Relaxed structures: P63mc CdBr2(0001) [4H polytype] on I4/mcm TlInSe2(100)

4 cells of CdBr2(0001) on 1 of TlInSe2(100), with [1-100] along [001]; the film is strained by +1.1% and −0.7% in the plane and +0.4% along its normal. The learned potential PET-MAD placed the film on the substrate, for up to three pairs of terminations. DFT then relaxed up to 6 Å on each side of the interface, with the rest of the substrate held and the rest of the film rigid, and the same atoms of each slab alone.

The interface (32 Br, 16 Cd, 12 In, 24 Se and 12 Tl atoms), relaxed in r2SCAN+rVV10:
96
Lattice="6.8662 0 0 0 8.0701 0 0 0 61.44" pbc="T T F"
Se 6.859 1.442 6.817
Se 3.423 6.632 6.815
In 1.712 0.009 8.115
In 5.144 8.065 8.111
Tl 5.144 4.011 8.3
Tl 1.711 4.059 8.302
Se 3.433 1.412 9.554
Se 6.864 6.66 9.553
Se 0 2.636 10.823
Se 3.433 5.432 10.823
Tl 1.716 0 12.216
Tl 5.15 0 12.216
In 1.716 4.035 12.216
In 5.15 4.035 12.216
Se 3.433 2.634 13.617
Se 0 5.436 13.617
Se 0 1.401 14.85
Se 3.433 6.669 14.85
In 1.716 0 16.251
In 5.15 0 16.251
Tl 1.716 4.035 16.251
Tl 5.15 4.035 16.251
Se 3.433 1.401 17.652
Se 0 6.669 17.652
Se 0 2.634 18.885
Se 3.433 5.436 18.885
Tl 1.716 0 20.286
Tl 5.15 0 20.286
In 1.716 4.035 20.286
In 5.15 4.035 20.286
Se 3.433 2.634 21.688
Se 0 5.436 21.688
Se 0 1.401 22.92
Se 3.433 6.669 22.92
In 1.716 0 24.321
In 5.15 0 24.321
Tl 1.716 4.035 24.321
Tl 5.15 4.035 24.321
Se 3.43 1.396 25.728
Se 6.864 6.679 25.73
Se 0.045 2.607 26.93
Se 3.476 5.478 26.925
Tl 1.913 0.241 28.291
In 5.15 3.971 28.334
In 1.717 4.12 28.337
Tl 5.343 7.846 28.282
Se 3.39 2.66 29.685
Se 6.821 5.434 29.684
Br 1.999 1.035 32.645
Br 5.435 7.155 32.638
Br 5.488 3.089 32.676
Br 2.056 5.104 32.671
Cd 4.316 1.075 34.209
Cd 0.886 3.081 34.217
Cd 4.318 5.114 34.215
Cd 0.882 7.117 34.211
Br 6.609 1.063 35.779
Br 3.168 3.076 35.767
Br 6.602 5.119 35.767
Br 3.179 7.131 35.778
Br 2.03 1.082 38.914
Br 5.464 3.1 38.914
Br 2.03 5.117 38.914
Br 5.464 7.135 38.914
Cd 6.607 1.083 40.484
Cd 3.174 3.101 40.484
Cd 6.607 5.119 40.484
Cd 3.174 7.136 40.484
Br 4.32 1.084 42.055
Br 0.887 3.101 42.055
Br 4.32 5.119 42.055
Br 0.887 7.136 42.055
Br 2.03 1.085 45.249
Br 5.463 3.103 45.249
Br 2.03 5.12 45.249
Br 5.463 7.138 45.249
Cd 4.32 1.083 46.819
Cd 0.887 3.101 46.819
Cd 4.32 5.118 46.819
Cd 0.887 7.136 46.819
Br 6.607 1.084 48.385
Br 3.174 3.101 48.385
Br 6.607 5.119 48.385
Br 3.174 7.136 48.385
Br 2.057 1.086 51.523
Br 5.49 3.103 51.523
Br 2.057 5.121 51.523
Br 5.49 7.138 51.523
Cd 6.633 1.088 53.081
Cd 3.199 3.105 53.081
Cd 6.633 5.123 53.081
Cd 3.199 7.14 53.081
Br 4.341 1.087 54.642
Br 0.908 3.105 54.642
Br 4.341 5.122 54.642
Br 0.908 7.14 54.642

The strained slab of P63mc CdBr2(0001) [4H polytype] alone (32 Br and 16 Cd atoms), relaxed in r2SCAN+rVV10:
48
Lattice="6.8662 0 0 0 8.0701 0 0 0 35.84" pbc="T T F"
Br 1.965 1.094 6.923
Br 5.398 3.114 6.92
Br 1.965 5.131 6.92
Br 5.399 7.146 6.922
Cd 4.257 1.096 8.481
Cd 0.823 3.114 8.483
Cd 4.256 5.132 8.48
Cd 0.822 7.147 8.484
Br 6.548 1.094 10.039
Br 3.113 3.112 10.037
Br 6.545 5.127 10.039
Br 3.112 7.144 10.039
Br 1.998 1.095 13.192
Br 5.431 3.113 13.192
Br 1.998 5.13 13.192
Br 5.431 7.148 13.192
Cd 6.575 1.097 14.762
Cd 3.142 3.114 14.762
Cd 6.575 5.132 14.762
Cd 3.142 7.149 14.762
Br 4.288 1.097 16.333
Br 0.855 3.115 16.333
Br 4.288 5.132 16.333
Br 0.855 7.15 16.333
Br 1.998 1.098 19.527
Br 5.431 3.116 19.527
Br 1.998 5.133 19.527
Br 5.431 7.151 19.527
Cd 4.288 1.096 21.097
Cd 0.855 3.114 21.097
Cd 4.288 5.131 21.097
Cd 0.855 7.149 21.097
Br 6.575 1.097 22.663
Br 3.142 3.114 22.663
Br 6.575 5.132 22.663
Br 3.142 7.149 22.663
Br 2.025 1.099 25.801
Br 5.458 3.116 25.801
Br 2.025 5.134 25.801
Br 5.458 7.151 25.801
Cd 6.6 1.101 27.359
Cd 3.167 3.118 27.359
Cd 6.6 5.136 27.359
Cd 3.167 7.153 27.359
Br 4.309 1.101 28.92
Br 0.876 3.118 28.92
Br 4.309 5.136 28.92
Br 0.876 7.153 28.92
